Relaxed point defects in W2N3 (P63/mcm)

Each is one defect in a periodic cell, named by the atoms that it adds and removes. Nearby atoms may have rearranged, and its site needn't be the most stable one. Unless it was free, the lattice is the bulk crystal's, which may come from another functional.

One interstitial H atom (HN36W24), relaxed in r2SCAN with the lattice free:
61
Lattice="7.4749 4.3075 0.0378 0 8.615 0 0.0498 0 10.0743" pbc="T T T"
N 0.799 1.396 1.225
N 3.304 2.916 1.25
N 0.878 4.304 1.24
N 3.304 5.692 1.25
N 0.799 7.213 1.225
N 5.79 7.218 1.248
N 3.364 8.612 1.23
N 5.79 10.006 1.248
N 5.863 4.304 1.266
W 1.632 2.834 2.519
W 4.2 4.304 2.535
W 1.632 5.775 2.519
W 6.62 5.783 2.543
W 4.124 7.128 2.512
W 1.688 8.612 2.49
W 6.68 8.612 2.524
W 4.124 10.096 2.512
W 6.62 11.441 2.543
N 0.804 1.393 3.776
N 3.297 2.909 3.798
N 0.872 4.304 3.81
N 5.87 4.304 3.825
N 3.297 5.7 3.798
N 0.804 7.216 3.776
N 5.766 7.229 3.804
N 3.292 8.612 3.796
N 5.766 9.995 3.804
W 4.791 8.612 4.955
W 2.558 4.304 5.063
W 7.484 4.304 5.061
H 7.213 8.612 5.397
N 1.736 2.913 6.296
N 4.158 4.304 6.278
N 1.736 5.696 6.296
N 6.72 5.703 6.299
N 4.237 7.215 6.282
N 1.648 8.612 6.271
N 6.687 8.612 6.288
N 4.237 10.009 6.282
N 6.72 11.521 6.299
W 0.905 1.47 7.552
W 3.4 2.828 7.563
W 0.869 4.304 7.605
W 5.817 4.304 7.573
W 3.4 5.781 7.563
W 0.905 7.139 7.552
W 5.902 7.128 7.56
W 3.33 8.612 7.55
W 5.902 10.095 7.56
N 4.155 4.304 8.842
N 4.236 7.221 8.828
N 1.661 8.612 8.824
N 6.646 8.612 8.834
N 4.236 10.003 8.828
N 1.752 2.896 8.853
N 1.752 5.713 8.853
N 6.713 5.702 8.856
N 6.713 11.522 8.856
W 2.541 4.304 10.083
W 7.512 4.304 10.096
W 5.026 8.612 10.084
